Relaxed crystal structures

CaSc2Cu4Si4 (Immm), relaxed in r2SCAN:
{"group": "Immm", "cell": {"a": 3.954, "b": 6.58, "c": 13.208}, "sites": [["Ca", "2a", 0, 0, 0], ["Sc", "4j", 0.5, 0, 0.374], ["Cu", "8l", 0, 0.3069, 0.3274], ["Si", "4h", 0, 0.1765, 0.5], ["Si", "4i", 0, 0, 0.2225]]}

Ca2RuSi2 (C2/m), relaxed in r2SCAN:
{"group": "C2/m", "cell": {"a": 10.894, "b": 4.294, "c": 10.313, "beta": 120.61}, "sites": [["Ca", "4i", 0.0106, 0, 0.1763], ["Ca", "4i", 0.1862, 0, 0.603], ["Ru", "4i", 0.275, 0, 0.1227], ["Si", "4i", 0.336, 0, 0.9332], ["Si", "4i", 0.4913, 0, 0.3756]]}

Ca2RuSi2 (Immm), relaxed in r2SCAN:
{"group": "Immm", "cell": {"a": 4.214, "b": 5.135, "c": 9.281}, "sites": [["Ca", "4i", 0, 0, 0.3052], ["Ru", "2b", 0, 0.5, 0.5], ["Si", "4g", 0, 0.2455, 0]]}
